Relaxed structures: Cmcm TiSi2(010) on Fm-3m TiN(100)

9 cells of TiSi2(010) on 13 of TiN(100), with [001] along [015]; the film is strained by +2.1% and +0.9% in the plane and −0.6% along its normal. The learned potential PET-MAD placed the film on the substrate, for up to three pairs of terminations. DFT then relaxed up to 6 Å on each side of the interface, with the rest of the substrate held and the rest of the film rigid, and the same atoms of each slab alone.

The interface (78 N, 72 Si and 114 Ti atoms), relaxed in r2SCAN+rVV10:
264
Lattice="-8.9787 -5.9858 0 5.9858 -8.9787 0 0 0 38.4" pbc="T T F"
N -2.991 -11.972 7.125
N 0.001 -11.972 7.125
N -5.984 -8.979 7.125
N -2.992 -8.979 7.125
N 0.001 -8.979 7.125
N 2.994 -8.979 7.125
N -5.984 -5.986 7.125
N -2.991 -5.986 7.125
N 0.001 -5.986 7.125
N 2.994 -5.986 7.125
N -2.991 -2.993 7.125
N 0.001 -2.993 7.125
N 0.001 0 7.125
Ti -1.496 -13.471 7.307
Ti -4.489 -10.478 7.307
Ti -1.496 -10.478 7.307
Ti 1.497 -10.478 7.307
Ti -7.482 -7.485 7.307
Ti -4.489 -7.485 7.307
Ti -1.496 -7.485 7.307
Ti 1.496 -7.485 7.307
Ti 4.489 -7.485 7.307
Ti -4.489 -4.492 7.307
Ti -1.496 -4.492 7.307
Ti 1.496 -4.492 7.307
Ti -1.496 -1.499 7.307
N -1.497 -13.47 9.288
Ti -2.995 -11.974 9.308
Ti -0.002 -11.974 9.308
N -4.49 -10.477 9.288
N -1.497 -10.477 9.288
N 1.496 -10.477 9.288
Ti -5.988 -8.981 9.308
Ti -2.995 -8.981 9.308
Ti -0.002 -8.981 9.308
Ti 2.991 -8.981 9.308
N -7.482 -7.484 9.288
N -4.49 -7.484 9.288
N -1.497 -7.484 9.288
N 1.496 -7.484 9.288
N 4.489 -7.484 9.288
Ti -5.988 -5.988 9.308
Ti -2.995 -5.988 9.308
Ti -0.002 -5.988 9.308
Ti 2.991 -5.988 9.308
N -4.49 -4.491 9.288
N -1.497 -4.491 9.288
N 1.496 -4.491 9.288
Ti -2.995 -2.995 9.308
Ti -0.002 -2.995 9.308
N -1.497 -1.498 9.288
Ti -0.002 -0.002 9.308
Ti -1.499 -13.468 11.389
N -2.993 -11.973 11.418
N 0 -11.973 11.418
Ti -4.492 -10.475 11.389
Ti -1.499 -10.475 11.389
Ti 1.494 -10.475 11.389
N -5.986 -8.98 11.418
N -2.993 -8.98 11.418
N 0 -8.98 11.418
N 2.992 -8.98 11.418
Ti -7.485 -7.482 11.389
Ti -4.492 -7.482 11.389
Ti -1.499 -7.482 11.389
Ti 1.494 -7.482 11.389
Ti 4.487 -7.482 11.389
N -5.986 -5.987 11.418
N -2.993 -5.987 11.418
N 0 -5.987 11.418
N 2.992 -5.987 11.418
Ti -4.492 -4.49 11.389
Ti -1.499 -4.49 11.389
Ti 1.494 -4.49 11.389
N -2.993 -2.994 11.418
N 0 -2.994 11.418
Ti -1.499 -1.497 11.389
N -0.001 -0.001 11.418
N -1.497 -13.464 13.483
Ti -3.003 -11.962 13.501
Ti 0.007 -11.967 13.49
N -4.488 -10.469 13.512
N -1.494 -10.468 13.49
N 1.5 -10.475 13.504
Ti -5.982 -8.99 13.509
Ti -2.989 -8.962 13.513
Ti 0.01 -8.958 13.528
Ti 2.984 -8.97 13.521
Ti 5.972 -8.978 13.502
N -7.488 -7.487 13.476
N -4.49 -7.485 13.507
N -1.492 -7.476 13.525
N 1.491 -7.469 13.513
N 4.483 -7.472 13.475
Ti -5.982 -5.998 13.498
Ti -2.986 -5.995 13.525
Ti -0.007 -5.979 13.515
Ti 2.981 -5.974 13.529
N -4.484 -4.491 13.49
N -1.499 -4.492 13.529
N 1.488 -4.488 13.526
Ti -2.977 -2.994 13.52
Ti -0.015 -3 13.53
N -1.5 -1.492 13.498
Ti -1.498 -13.449 15.599
N 0.016 -11.975 15.569
N -2.983 -11.949 15.595
Ti -1.482 -10.463 15.585
Ti 1.512 -10.498 15.644
N 0.027 -8.958 15.616
N 2.989 -8.959 15.64
N 5.969 -8.962 15.587
Ti -7.487 -7.509 15.563
Ti -4.518 -7.497 15.639
Ti 4.473 -7.475 15.566
N -6 -6.003 15.57
N -2.987 -6.005 15.639
N 2.989 -5.946 15.634
Ti -4.477 -4.5 15.584
N -0.025 -2.997 15.636
Ti -1.517 -1.465 15.61
Ti -4.462 -10.445 15.655
N -5.997 -8.98 15.656
N -2.981 -8.967 15.654
Ti -1.458 -7.477 15.688
Ti 1.497 -7.42 15.654
N -0.002 -5.972 15.713
Ti -1.51 -4.519 15.711
Ti 1.462 -4.474 15.688
N -2.992 -3.002 15.655
Ti -2.996 -14.905 17.618
Ti -2.985 -11.982 17.637
Ti 0.021 -12.026 17.613
N -1.417 -10.491 17.597
Ti 0.098 -9.041 17.635
N -7.546 -7.448 17.587
N 4.511 -7.432 17.616
Ti -6.109 -6.017 17.586
N -4.54 -4.554 17.599
N -1.513 -13.456 17.738
Ti -2.951 -8.923 17.737
Ti 2.963 -8.917 17.697
Ti -3.1 -6.066 17.693
Ti 3.129 -5.956 17.655
Ti -2.943 -2.978 17.74
Ti -0.058 -2.835 17.658
N 1.523 -10.527 17.788
N -4.41 -10.441 17.815
Ti -6.016 -9.016 17.774
N -4.583 -7.489 17.805
N 1.573 -7.392 17.827
N -1.515 -1.393 17.814
N -1.407 -7.55 17.854
Ti -0.008 -5.935 17.933
N -1.599 -4.552 17.862
N 1.422 -4.388 17.873
Si -1.223 -10.631 19.535
Si -4.783 -4.676 19.539
Ti -1.446 -13.286 19.883
Ti 1.396 -11.105 19.922
Ti -5.312 -7.264 19.948
Ti -3.715 -10.349 19.966
Ti 4.529 -9.419 19.997
Ti -0.667 -8.148 20.031
Ti -2.313 -5.159 20.051
Ti 2.356 -6.363 20.192
Ti 0.616 -3.427 20.177
Si -4.02 -12.849 20.42
Si -7.9 -6.839 20.368
Si -6.008 -9.774 20.605
Si 1.965 -8.785 20.581
Si -3.008 -7.761 20.605
Si -1.987 -2.772 20.591
Si 0.005 -5.8 20.665
Si -2.408 -11.711 21.848
Si 0.305 -9.84 21.907
Si -6.36 -5.705 21.855
Si -3.659 -3.835 21.89
Si -4.503 -8.783 22.142
Si 3.536 -7.828 22.119
Si -0.442 -1.77 22.091
Si -1.517 -6.766 22.182
Si 1.508 -4.786 22.229
Ti -2.937 -14.254 22.663
Ti -0.028 -12.259 22.724
Ti -4.962 -11.311 22.711
Ti 2.96 -10.297 22.674
Ti -2.045 -9.255 22.738
Ti -6.959 -8.251 22.718
Ti 0.997 -7.307 22.717
Ti -3.987 -6.281 22.735
Ti -1.029 -4.259 22.729
Si -1.497 -13.26 24.661
Si -3.974 -12.774 24.673
Si 1.479 -11.269 24.662
Si -1.012 -10.773 24.678
Si -3.499 -10.282 24.675
Si -5.986 -9.773 24.689
Si 4.492 -9.275 24.664
Si 1.986 -8.793 24.678
Si -0.51 -8.282 24.68
Si -3.004 -7.772 24.697
Si -5.49 -7.264 24.678
Si -7.973 -6.762 24.672
Si 2.498 -6.291 24.686
Si -0.006 -5.779 24.696
Si -2.507 -5.268 24.68
Si -5 -4.772 24.679
Si 0.496 -3.279 24.687
Si -2.016 -2.781 24.68
Ti -2.5 -11.766 26.651
Ti 0.493 -9.771 26.651
Ti -4.495 -8.773 26.651
Ti 3.486 -7.776 26.651
Ti -1.502 -6.778 26.651
Ti -6.49 -5.78 26.651
Ti 1.491 -4.783 26.651
Ti -3.498 -3.785 26.651
Ti -0.505 -1.79 26.651
Si -2.998 -14.261 27.247
Si -0.005 -12.265 27.247
Si -4.993 -11.268 27.247
Si 2.988 -10.27 27.247
Si -2 -9.273 27.247
Si -6.989 -8.275 27.247
Si 0.993 -7.277 27.247
Si -3.996 -6.28 27.247
Si -1.003 -4.284 27.247
Si -1.502 -13.266 28.866
Si 1.49 -11.271 28.866
Si -3.498 -10.273 28.866
Si 4.483 -9.276 28.866
Si -0.505 -8.278 28.866
Si -5.493 -7.28 28.866
Si 2.488 -6.283 28.866
Si -2.5 -5.285 28.866
Si 0.493 -3.29 28.866
Ti -3.996 -12.768 29.333
Ti -1.003 -10.773 29.333
Ti -5.991 -9.775 29.333
Ti 1.99 -8.778 29.333
Ti -2.998 -7.78 29.333
Ti -7.987 -6.782 29.333
Ti -0.005 -5.785 29.333
Ti -4.994 -4.787 29.333
Ti -2.001 -2.792 29.333
Si -2.5 -11.771 31.336
Si 0.493 -9.775 31.336
Si -4.495 -8.778 31.336
Si 3.486 -7.78 31.336
Si -1.502 -6.782 31.336
Si -6.49 -5.785 31.336
Si 1.491 -4.787 31.336
Si -3.498 -3.79 31.336
Si -0.505 -1.794 31.336
Si -3.005 -14.261 31.352
Si -0.012 -12.266 31.352
Si -5 -11.268 31.352
Si 2.981 -10.271 31.352
Si -2.007 -9.273 31.352
Si -6.995 -8.275 31.352
Si 0.986 -7.278 31.352
Si -4.002 -6.28 31.352
Si -1.009 -4.285 31.352

The strained slab of Cmcm TiSi2(010) alone (72 Si and 36 Ti atoms), relaxed in r2SCAN+rVV10:
108
Lattice="-8.9787 -5.9858 0 5.9858 -8.9787 0 0 0 25.6" pbc="T T F"
Ti -1.495 -13.217 7.164
Ti 1.498 -11.221 7.164
Ti -3.49 -10.224 7.164
Ti 4.491 -9.226 7.164
Ti -0.497 -8.229 7.164
Ti -5.485 -7.231 7.164
Ti 2.496 -6.233 7.164
Ti -2.492 -5.236 7.164
Ti 0.5 -3.24 7.164
Si -3.989 -12.718 7.31
Si -0.996 -10.723 7.31
Si -5.984 -9.725 7.31
Si 1.997 -8.727 7.31
Si -2.991 -7.73 7.31
Si -7.979 -6.732 7.31
Si 0.002 -5.735 7.31
Si -4.987 -4.737 7.31
Si -1.994 -2.742 7.31
Si -2.493 -11.72 9.05
Si 0.5 -9.725 9.05
Si -4.488 -8.727 9.05
Si 3.493 -7.73 9.05
Si -1.495 -6.732 9.05
Si -6.483 -5.734 9.05
Si 1.498 -4.737 9.05
Si -3.49 -3.739 9.05
Si -0.498 -1.744 9.05
Ti -2.992 -14.214 9.731
Ti 0.001 -12.219 9.731
Ti -4.987 -11.222 9.731
Ti 2.994 -10.224 9.731
Ti -1.994 -9.226 9.731
Ti -6.982 -8.229 9.731
Ti 0.999 -7.231 9.731
Ti -3.989 -6.233 9.731
Ti -0.996 -4.238 9.731
Si -1.495 -13.217 11.693
Si -3.989 -12.718 11.703
Si 1.498 -11.222 11.693
Si -0.996 -10.723 11.703
Si -3.49 -10.224 11.693
Si -5.984 -9.725 11.703
Si 4.491 -9.227 11.693
Si 1.997 -8.728 11.703
Si -0.497 -8.229 11.693
Si -2.991 -7.73 11.703
Si -5.486 -7.231 11.693
Si -7.979 -6.732 11.703
Si 2.495 -6.234 11.693
Si 0.002 -5.735 11.703
Si -2.493 -5.236 11.693
Si -4.987 -4.737 11.703
Si 0.5 -3.241 11.693
Si -1.994 -2.742 11.703
Ti -2.493 -11.72 13.668
Ti 0.5 -9.725 13.668
Ti -4.488 -8.727 13.668
Ti 3.493 -7.73 13.668
Ti -1.495 -6.732 13.668
Ti -6.483 -5.735 13.668
Ti 1.498 -4.737 13.668
Ti -3.49 -3.739 13.668
Ti -0.497 -1.744 13.668
Si -2.991 -14.215 14.264
Si 0.002 -12.22 14.264
Si -4.986 -11.222 14.264
Si 2.995 -10.224 14.264
Si -1.993 -9.227 14.264
Si -6.981 -8.229 14.264
Si 1 -7.231 14.264
Si -3.988 -6.234 14.264
Si -0.995 -4.238 14.264
Si -1.495 -13.22 15.883
Si 1.498 -11.225 15.883
Si -3.491 -10.227 15.883
Si 4.49 -9.23 15.883
Si -0.498 -8.232 15.883
Si -5.486 -7.234 15.883
Si 2.495 -6.237 15.883
Si -2.493 -5.239 15.883
Si 0.5 -3.244 15.883
Ti -3.989 -12.722 16.351
Ti -0.996 -10.727 16.351
Ti -5.984 -9.729 16.351
Ti 1.997 -8.732 16.351
Ti -2.991 -7.734 16.351
Ti -7.979 -6.737 16.351
Ti 0.002 -5.739 16.351
Ti -4.987 -4.741 16.351
Ti -1.994 -2.746 16.351
Si -2.997 -14.215 18.37
Si -0.005 -12.22 18.37
Si -2.493 -11.725 18.354
Si -4.993 -11.222 18.37
Si 2.988 -10.225 18.37
Si 0.5 -9.729 18.354
Si -2 -9.227 18.37
Si -4.488 -8.732 18.354
Si -6.988 -8.229 18.37
Si 3.493 -7.734 18.354
Si 0.993 -7.232 18.37
Si -1.495 -6.737 18.354
Si -3.995 -6.234 18.37
Si -6.483 -5.739 18.354
Si 1.498 -4.741 18.354
Si -1.002 -4.239 18.37
Si -3.49 -3.744 18.354
Si -0.497 -1.748 18.354

The interface (78 N, 72 Si and 114 Ti atoms), relaxed in r2SCAN+rVV10:
264
Lattice="-8.9787 -5.9858 0 5.9858 -8.9787 0 0 0 38.4" pbc="T T F"
N -2.991 -11.972 6.989
N 0.001 -11.972 6.989
N -5.984 -8.979 6.989
N -2.992 -8.979 6.989
N 0.001 -8.979 6.989
N 2.994 -8.979 6.989
N -5.984 -5.986 6.989
N -2.991 -5.986 6.989
N 0.001 -5.986 6.989
N 2.994 -5.986 6.989
N -2.991 -2.993 6.989
N 0.001 -2.993 6.989
N 0.001 0 6.989
Ti -1.496 -13.471 7.171
Ti -4.489 -10.478 7.171
Ti -1.496 -10.478 7.171
Ti 1.497 -10.478 7.171
Ti -7.482 -7.485 7.171
Ti -4.489 -7.485 7.171
Ti -1.496 -7.485 7.171
Ti 1.496 -7.485 7.171
Ti 4.489 -7.485 7.171
Ti -4.489 -4.492 7.171
Ti -1.496 -4.492 7.171
Ti 1.496 -4.492 7.171
Ti -1.496 -1.499 7.171
N -1.497 -13.47 9.152
Ti -2.995 -11.974 9.172
Ti -0.002 -11.974 9.172
N -4.49 -10.477 9.152
N -1.497 -10.477 9.152
N 1.496 -10.477 9.152
Ti -5.988 -8.981 9.172
Ti -2.995 -8.981 9.172
Ti -0.002 -8.981 9.172
Ti 2.991 -8.981 9.172
N -7.482 -7.484 9.152
N -4.49 -7.484 9.152
N -1.497 -7.484 9.152
N 1.496 -7.484 9.152
N 4.489 -7.484 9.152
Ti -5.988 -5.988 9.172
Ti -2.995 -5.988 9.172
Ti -0.002 -5.988 9.172
Ti 2.991 -5.988 9.172
N -4.49 -4.491 9.152
N -1.497 -4.491 9.152
N 1.496 -4.491 9.152
Ti -2.995 -2.995 9.172
Ti -0.002 -2.995 9.172
N -1.497 -1.498 9.152
Ti -0.002 -0.002 9.172
Ti -1.499 -13.468 11.252
N -2.993 -11.973 11.282
N 0 -11.973 11.282
Ti -4.492 -10.475 11.252
Ti -1.499 -10.475 11.252
Ti 1.494 -10.475 11.252
N -5.986 -8.98 11.282
N -2.993 -8.98 11.282
N 0 -8.98 11.282
N 2.992 -8.98 11.282
Ti -7.485 -7.482 11.252
Ti -4.492 -7.482 11.252
Ti -1.499 -7.482 11.252
Ti 1.494 -7.482 11.252
Ti 4.487 -7.482 11.252
N -5.986 -5.987 11.282
N -2.993 -5.987 11.282
N 0 -5.987 11.282
N 2.992 -5.987 11.282
Ti -4.492 -4.49 11.252
Ti -1.499 -4.49 11.252
Ti 1.494 -4.49 11.252
N -2.993 -2.994 11.282
N 0 -2.994 11.282
Ti -1.499 -1.497 11.252
N -0.001 -0.001 11.282
N -1.496 -13.467 13.346
N -4.493 -10.478 13.346
N -1.5 -10.474 13.346
N 4.49 -7.485 13.346
Ti -2.994 -11.972 13.367
Ti 0.004 -11.97 13.383
N 1.499 -10.476 13.361
Ti -5.991 -8.984 13.393
Ti -2.996 -8.974 13.382
Ti -0.006 -8.976 13.394
Ti 2.996 -8.983 13.394
N -7.483 -7.487 13.361
N -4.492 -7.479 13.361
N -1.504 -7.481 13.368
N 1.491 -7.484 13.361
Ti -5.984 -5.982 13.393
Ti -2.995 -5.977 13.384
Ti -0.011 -5.987 13.383
Ti 2.986 -5.989 13.383
N -4.489 -4.484 13.368
N -1.498 -4.491 13.381
N 1.493 -4.496 13.368
Ti -2.984 -2.994 13.383
Ti -0.001 -3.003 13.384
N -1.492 -1.499 13.368
Ti 0.001 -0.007 13.382
Ti -1.482 -13.453 15.465
N -2.995 -11.972 15.478
N -0.002 -11.954 15.495
Ti -4.506 -10.491 15.465
Ti -1.514 -10.46 15.465
Ti 1.508 -10.472 15.48
N -5.989 -8.992 15.486
N -3.013 -8.98 15.494
N -0.015 -8.978 15.486
N 3.004 -8.982 15.487
Ti -7.48 -7.495 15.479
Ti -4.495 -7.47 15.479
Ti -1.526 -7.47 15.481
Ti 1.482 -7.487 15.48
Ti 4.503 -7.499 15.465
N -8.962 -5.986 15.495
N -5.986 -5.974 15.486
N -3.007 -5.973 15.509
N -0.015 -6 15.508
N 2.992 -6.005 15.495
Ti -4.478 -4.463 15.481
Ti -1.499 -4.49 15.52
Ti 1.481 -4.517 15.481
N -2.982 -2.981 15.508
N 0.011 -3.007 15.508
Ti -1.471 -1.51 15.481
N -1.492 -13.441 17.527
Ti -0.022 -11.887 17.548
N -4.497 -10.503 17.526
N -1.525 -10.47 17.526
Ti -3.082 -9 17.549
Ti 0.03 -9.016 17.524
Ti -5.954 -8.947 17.525
Ti 2.959 -8.943 17.525
N 4.514 -7.489 17.526
Ti 3.013 -6.071 17.546
Ti -8.893 -5.966 17.548
Ti -6.021 -6.016 17.525
Ti -2.994 -11.972 17.558
N 1.539 -10.45 17.631
N -7.458 -7.526 17.627
N -1.571 -7.499 17.576
N 1.451 -7.51 17.631
N -4.518 -7.44 17.629
Ti -0.053 -6.061 17.587
Ti -3.068 -5.937 17.588
N 1.51 -4.563 17.576
N -4.505 -4.418 17.575
Ti 0.073 -3.045 17.587
Ti -2.943 -2.922 17.588
N -1.425 -1.483 17.577
N -1.497 -4.491 17.692
Si -1.779 -7.296 19.433
Si 1.307 -4.771 19.433
Si -4.3 -4.215 19.433
Si -1.218 -1.69 19.433
Ti -1.498 -4.494 19.971
Si -0.131 -9.922 20.119
Si -5.055 -9.114 20.115
Si 3.118 -8.049 20.126
Si -6.925 -5.864 20.116
Si -2.996 -11.978 20.222
Ti 2.304 -10.527 20.277
Ti 0.685 -7.443 20.277
Ti -4.449 -6.679 20.28
Ti 1.449 -2.311 20.285
Ti -0.583 -12.405 20.563
Ti -2.572 -9.567 20.559
Ti 5.559 -8.403 20.562
Ti 3.572 -5.567 20.566
Si -0.485 -5.98 22.203
Si -2.982 -5.507 22.204
Si -0.017 -3.485 22.205
Si -2.513 -3.012 22.203
Si 3.979 -9.487 22.344
Si 1.494 -8.985 22.336
Si -0.991 -8.483 22.341
Si -5.989 -7.489 22.343
Si -5.488 -5.001 22.346
Si 2.49 -3.991 22.347
Si 0.995 -11.474 22.371
Si -3.498 -7.991 22.369
Si 1.992 -6.496 22.372
Si 0.5 -1.001 22.371
Si -1.994 -13.467 22.493
Si -1.508 -10.978 22.49
Si -3.997 -10.489 22.493
Si 4.496 -6.992 22.493
Ti -1.988 -6.959 24.299
Ti 0.964 -4.986 24.303
Ti -3.963 -4.006 24.303
Ti -1.011 -2.032 24.301
Ti -2.995 -11.978 24.446
Ti 0.013 -9.964 24.369
Ti -5.009 -8.974 24.374
Ti 2.974 -8.006 24.37
Ti -6.968 -6.003 24.374
Si -0.502 -12.476 24.931
Si 2.491 -10.481 24.931
Si -2.497 -9.483 24.931
Si 5.484 -8.486 24.931
Si 0.496 -7.488 24.931
Si -4.493 -6.49 24.931
Si 3.488 -5.493 24.931
Si -1.5 -4.495 24.931
Si 1.493 -2.5 24.931
Si -1.997 -13.477 26.501
Si 0.996 -11.481 26.501
Si -3.993 -10.484 26.501
Si 3.989 -9.486 26.501
Si -1 -8.488 26.501
Si -5.988 -7.491 26.501
Si 1.993 -6.493 26.501
Si -2.995 -5.496 26.501
Si -0.002 -3.5 26.501
Ti -1.497 -10.984 27.059
Ti 1.496 -8.988 27.059
Ti -3.492 -7.991 27.059
Ti 4.489 -6.993 27.059
Ti -0.5 -5.995 27.059
Ti -5.488 -4.998 27.059
Ti 2.493 -4 27.059
Ti -2.495 -3.003 27.059
Ti 0.498 -1.007 27.059
Si -0.497 -12.475 29.071
Si -2.993 -11.976 29.055
Si 2.495 -10.48 29.071
Si 0 -9.981 29.055
Si -2.493 -9.482 29.071
Si -4.988 -8.983 29.055
Si 5.488 -8.484 29.071
Si 2.993 -7.985 29.055
Si 0.5 -7.487 29.071
Si -1.995 -6.988 29.055
Si -4.488 -6.489 29.071
Si -6.983 -5.99 29.055
Si 3.493 -5.492 29.071
Si 0.998 -4.993 29.055
Si -1.495 -4.494 29.071
Si -3.99 -3.995 29.055
Si 1.498 -2.499 29.071
Si -0.997 -2 29.055
Ti -1.998 -13.477 31.024
Ti 0.995 -11.482 31.024
Ti -3.993 -10.484 31.024
Ti 3.988 -9.486 31.024
Ti -1 -8.489 31.024
Ti -5.988 -7.491 31.024
Ti 1.993 -6.493 31.024
Ti -2.995 -5.496 31.024
Ti -0.002 -3.5 31.024
Si -1.499 -10.985 31.566
Si 1.494 -8.99 31.566
Si -3.494 -7.992 31.566
Si 4.487 -6.995 31.566
Si -0.501 -5.997 31.566
Si -5.489 -4.999 31.566
Si 2.492 -4.002 31.566
Si -2.496 -3.004 31.566
Si 0.496 -1.009 31.566

The strained slab of Cmcm TiSi2(010) alone (72 Si and 36 Ti atoms), relaxed in r2SCAN+rVV10:
108
Lattice="-8.9787 -5.9858 0 5.9858 -8.9787 0 0 0 25.6" pbc="T T F"
Si -2.994 -11.98 7.035
Si -0.001 -9.985 7.035
Si -4.989 -8.987 7.034
Si 2.992 -7.989 7.035
Si -1.996 -6.992 7.034
Si -6.984 -5.994 7.035
Si 0.997 -4.996 7.034
Si -3.991 -3.999 7.035
Si -0.999 -2.004 7.035
Ti -0.5 -12.479 7.489
Ti 2.493 -10.483 7.489
Ti -2.495 -9.485 7.489
Ti 5.486 -8.488 7.489
Ti 0.498 -7.49 7.489
Ti -4.49 -6.493 7.489
Ti 3.491 -5.495 7.489
Ti -1.497 -4.497 7.489
Ti 1.496 -2.502 7.489
Si -1.996 -13.476 9.448
Si 0.997 -11.481 9.448
Si -1.497 -10.982 9.444
Si -3.991 -10.483 9.448
Si 3.989 -9.486 9.448
Si 1.495 -8.987 9.444
Si -0.999 -8.488 9.448
Si -3.493 -7.989 9.444
Si -5.987 -7.49 9.448
Si 4.488 -6.991 9.444
Si 1.994 -6.493 9.448
Si -0.5 -5.994 9.444
Si -2.994 -5.495 9.448
Si -5.488 -4.996 9.444
Si 2.493 -3.998 9.444
Si -0.001 -3.5 9.448
Si -2.495 -3.001 9.444
Si 0.498 -1.006 9.444
Ti -2.994 -11.98 11.435
Ti -0.001 -9.984 11.435
Ti -4.989 -8.987 11.435
Ti 2.992 -7.989 11.435
Ti -1.996 -6.991 11.435
Ti -6.984 -5.994 11.435
Ti 0.997 -4.996 11.435
Ti -3.992 -3.998 11.435
Ti -0.999 -2.003 11.435
Si -0.5 -12.478 12.021
Si 2.493 -10.483 12.021
Si -2.495 -9.485 12.021
Si 5.486 -8.487 12.021
Si 0.497 -7.49 12.021
Si -4.491 -6.492 12.021
Si 3.49 -5.494 12.021
Si -1.498 -4.497 12.021
Si 1.495 -2.502 12.021
Si -1.995 -13.478 13.592
Si 0.998 -11.483 13.592
Si -3.991 -10.485 13.592
Si 3.99 -9.488 13.592
Si -0.998 -8.49 13.592
Si -5.986 -7.493 13.592
Si 1.995 -6.495 13.592
Si -2.993 -5.497 13.592
Si 0 -3.502 13.592
Ti -1.495 -10.985 14.15
Ti 1.498 -8.99 14.15
Ti -3.491 -7.992 14.15
Ti 4.49 -6.995 14.15
Ti -0.498 -5.997 14.15
Ti -5.486 -4.999 14.15
Ti 2.495 -4.002 14.15
Ti -2.493 -3.004 14.15
Ti 0.5 -1.009 14.15
Si -2.991 -11.978 16.146
Si 0.002 -9.982 16.146
Si -4.986 -8.985 16.146
Si 2.995 -7.987 16.146
Si -1.993 -6.989 16.146
Si -6.981 -5.992 16.146
Si 1 -4.994 16.146
Si -3.988 -3.997 16.146
Si -0.995 -2.001 16.146
Si -0.496 -12.477 16.162
Si 2.497 -10.481 16.162
Si -2.491 -9.484 16.162
Si 5.49 -8.486 16.162
Si 0.502 -7.488 16.162
Si -4.486 -6.491 16.162
Si 3.495 -5.493 16.162
Si -1.493 -4.496 16.162
Si 1.5 -2.5 16.162
Ti -1.996 -13.478 18.114
Ti 0.997 -11.483 18.114
Ti -3.991 -10.486 18.114
Ti 3.99 -9.488 18.114
Ti -0.998 -8.49 18.114
Ti -5.986 -7.493 18.114
Ti 1.995 -6.495 18.114
Ti -2.993 -5.497 18.114
Ti 0 -3.502 18.114
Si -1.497 -10.987 18.657
Si 1.496 -8.992 18.657
Si -3.492 -7.994 18.657
Si 4.489 -6.996 18.657
Si -0.499 -5.999 18.657
Si -5.487 -5.001 18.657
Si 2.494 -4.003 18.657
Si -2.494 -3.006 18.657
Si 0.498 -1.01 18.657
